Relaxed structures from a DFT study of Zn on In's site at the I2 stacking fault on (0001) in InN (P63mc)

They can include metastable forms and reference structures, such as a clean host or a free molecule. Learned potentials proposed many of the starting structures, and made any amorphous part.

A guest at one site (In95N96Zn, charge -1), relaxed in r2SCAN:
192
Lattice="10.6427 -6.1446 0 0 12.2892 0 -1.7738 -1.0241 22.9259" pbc="T T T"
N 0 0.001 2.074
N 5.323 -3.072 2.154
N 8.87 -3.071 2.154
N 3.547 0 2.154
N 7.095 0.001 2.155
N 1.773 3.073 2.154
N 5.32 3.073 2.154
N 8.869 3.074 2.154
N 0 6.147 2.154
N 3.548 6.146 2.155
N 7.096 6.145 2.154
N 1.775 9.219 2.154
In 8.9 -5.137 2.803
In 7.1 -2.051 2.836
In 3.546 -2.046 2.835
In 1.743 1.007 2.803
In 5.316 1.022 2.836
In 8.87 1.031 2.836
In 0 4.096 2.835
In 3.543 4.094 2.836
In 7.097 4.098 2.835
In 1.773 7.176 2.836
In 5.327 7.167 2.836
In 0 10.278 2.803
N 8.871 -5.12 4.994
N 3.549 -2.048 5.01
N 7.095 -2.047 5.011
N 1.772 1.024 4.994
N 5.321 1.025 5.011
N 8.869 1.025 5.011
N 0 4.099 5.01
N 3.547 4.098 5.011
N 7.094 4.097 5.011
N 1.774 7.17 5.011
N 5.321 7.17 5.011
N 0 10.244 4.994
In 5.321 -3.071 5.698
In 8.87 -3.077 5.69
In 0 0.001 5.688
In 3.542 0.004 5.69
In 7.095 0.001 5.698
In 1.773 3.067 5.69
In 5.322 3.074 5.697
In 8.874 3.077 5.689
In 0 6.146 5.698
In 3.548 6.146 5.698
In 7.101 6.149 5.689
In 1.769 9.222 5.69
N 5.322 -3.071 7.871
N 8.869 -3.071 7.866
N 0 0.001 7.865
N 3.547 0.001 7.866
N 7.095 0.002 7.871
N 1.773 3.073 7.866
N 5.321 3.073 7.87
N 8.87 3.074 7.865
N 0 6.146 7.871
N 3.548 6.146 7.871
N 7.096 6.146 7.865
N 1.774 9.218 7.866
In 8.87 -5.119 8.561
In 3.547 -2.047 8.562
In 7.097 -2.047 8.564
In 1.773 1.025 8.562
In 5.32 1.024 8.564
In 8.869 1.027 8.563
In 0 4.097 8.562
In 3.546 4.097 8.564
In 7.096 4.098 8.56
In 1.774 7.171 8.564
In 5.323 7.169 8.563
In 0 10.243 8.561
N 8.869 -5.119 10.738
N 3.548 -2.048 10.74
N 7.096 -2.046 10.741
N 1.773 1.025 10.74
N 5.32 1.025 10.741
N 8.869 1.026 10.741
N 0 4.099 10.739
N 3.546 4.097 10.741
N 7.095 4.097 10.738
N 1.775 7.17 10.741
N 5.322 7.169 10.741
N 0 10.242 10.738
In 7.096 -4.095 11.445
In 1.774 -1.024 11.444
In 5.321 -1.023 11.447
In 8.869 -1.022 11.447
In 3.546 2.049 11.448
In 7.094 2.049 11.444
In -0.001 2.05 11.444
In 1.773 5.122 11.447
In 5.32 5.12 11.444
In 8.869 5.122 11.442
In 0.001 8.194 11.445
In 3.548 8.194 11.447
N 7.095 -4.094 13.618
N 1.774 -1.024 13.618
N 5.321 -1.023 13.622
N 8.868 -1.023 13.622
N 3.546 2.049 13.622
N 7.093 2.049 13.618
N -0.001 2.051 13.618
N 1.773 5.121 13.622
N 5.32 5.12 13.618
N 8.868 5.121 13.614
N 0.001 8.193 13.618
N 3.548 8.193 13.622
In 5.322 -3.072 14.329
In 8.868 -3.072 14.329
In 0 0.001 14.321
In 3.546 0 14.329
In 7.094 0.002 14.329
In 1.772 3.073 14.329
In 5.321 3.073 14.329
In 8.868 3.073 14.321
In 0 6.147 14.329
In 3.548 6.144 14.329
In 7.094 6.145 14.321
In 1.773 9.218 14.329
N 5.323 -3.072 16.495
N 8.868 -3.073 16.494
N 0 0.001 16.482
N 3.545 -0.001 16.495
N 7.094 0.003 16.494
N 1.771 3.072 16.495
N 5.322 3.074 16.494
N 8.868 3.072 16.482
N 0 6.147 16.495
N 3.549 6.144 16.494
N 7.094 6.145 16.482
N 1.772 9.218 16.494
In 7.096 -4.102 17.201
In 1.767 -1.021 17.201
In 5.321 -1.023 17.198
In 8.868 -1.024 17.195
In -0.002 2.042 17.201
In 3.547 2.049 17.195
In 7.1 2.053 17.201
In 1.773 5.121 17.198
In 5.327 5.124 17.201
In 8.868 5.121 17.187
In -0.006 8.198 17.201
In 3.546 8.194 17.195
N 8.869 5.121 19.333
N 7.098 -4.107 19.362
N 1.762 -1.02 19.362
N 5.321 -1.023 19.363
N 8.869 -1.021 19.359
N -0.003 2.038 19.362
N 3.545 2.048 19.359
N 7.103 2.057 19.362
N 1.773 5.121 19.363
N 5.332 5.124 19.362
N -0.009 8.202 19.362
N 3.549 8.192 19.359
In 5.328 -3.077 20.062
In 8.868 -3.073 20.059
In -0.025 -0.013 20.104
In 3.539 -0.003 20.062
In 7.096 0.009 20.062
In 1.766 3.068 20.062
In 5.322 3.074 20.059
In 8.868 3.101 20.104
In 3.555 6.142 20.062
In 7.119 6.131 20.104
In -0.001 6.154 20.062
In 1.772 9.218 20.059
N 5.335 -3.079 22.227
N 8.869 -3.065 22.221
N 3.534 -0.008 22.227
N 7.094 0.016 22.227
N 1.759 3.066 22.227
N 5.315 3.07 22.221
N 3.56 6.137 22.227
N 0.001 6.161 22.227
N 1.779 9.214 22.221
N -0.071 -0.04 22.252
N 8.869 3.155 22.252
N 7.166 6.104 22.252
In 3.551 -4.098 22.909
In 7.116 -4.14 22.906
Zn -1.774 -1.023 22.923
In 1.725 -1.019 22.906
In 5.321 -1.023 22.91
In 8.869 -1.019 22.909
In -0.02 2.005 22.906
In 3.544 2.047 22.909
In 7.123 2.089 22.906
In 1.774 5.121 22.91
In 5.37 5.126 22.906
In -0.028 8.234 22.906
